Relaxed crystal structures

KMn(CO3)F (P-6c2), relaxed in r2SCAN+U:
{"group": "P-6c2", "cell": {"a": 5.118, "c": 8.455}, "sites": [["K", "2a", 0, 0, 0], ["Mn", "2d", "1/3", "2/3", 0.25], ["C", "2f", "2/3", "1/3", 0.25], ["O", "6k", 0.3951, 0.1092, 0.25], ["F", "2c", "1/3", "2/3", 0]]}

Mn3O2F2 (Imma), relaxed in r2SCAN+U:
{"group": "Imma", "cell": {"a": 6.274, "b": 6.321, "c": 9.081}, "sites": [["Mn", "4e", 0, 0.75, 0.1713], ["Mn", "4b", 0, 0, 0.5], ["Mn", "4c", 0.25, 0.25, 0.25], ["O", "8h", 0, 0.4759, 0.2789], ["F", "8i", 0.2407, 0.75, 1.0062]]}

Mn7O6F2 (Cm), relaxed in r2SCAN+U:
{"group": "Cm", "cell": {"a": 8.789, "b": 9.15, "c": 6.194, "beta": 134.78}, "sites": [["Mn", "2a", 0, 0, 0], ["Mn", "2a", 0.0121, 0, 0.5383], ["Mn", "2a", 0.5052, 0, 0.4838], ["Mn", "4b", 0.2458, 0.2653, 0.495], ["Mn", "4b", 0.2517, 0.2383, 0.0037], ["O", "2a", 0.2478, 0, 0.0142], ["O", "2a", 0.7591, 0, 0.5181], ["O", "4b", 0.0007, 0.2273, 0.0134], ["O", "4b", 0.4998, 0.2513, 0.5063], ["F", "2a", 0.2527, 0, 0.5167], ["F", "2a", 0.7444, 0, 0.9992]]}
